Relaxed crystal structures

TbScS3 (Pnma), relaxed in r2SCAN+rVV10:
{"group": "Pnma", "cell": {"a": 7.015, "b": 9.46, "c": 6.353}, "sites": [["Tb", "4c", 0.1017, 0.25, 0.4594], ["Sc", "4a", 0, 0, 0], ["S", "4c", 0.4539, 0.25, 0.6431], ["S", "8d", 0.184, 0.5692, 0.6742]]}

Sc4SeS5 (C2/m), relaxed in r2SCAN+rVV10:
{"group": "C2/m", "cell": {"a": 16.082, "b": 3.72, "c": 7.595, "beta": 105.96}, "sites": [["Sc", "4i", 0.1816, 0, 0.1194], ["Sc", "4i", 0.494, 0, 0.7292], ["Se", "2a", 0, 0, 0], ["S", "2c", 0, 0, 0.5], ["S", "4i", 0.3392, 0, 0.135], ["S", "4i", 0.3361, 0, 0.6696]]}

ScInS3 (R-3), relaxed in r2SCAN+rVV10:
{"group": "R-3", "cell": {"a": 6.512, "c": 17.539}, "sites": [["In", "6c", 0, 0, 0.354], ["Sc", "6c", 0, 0, 0.1543], ["S", "18f", 0.3107, 0.0076, 0.2497]]}
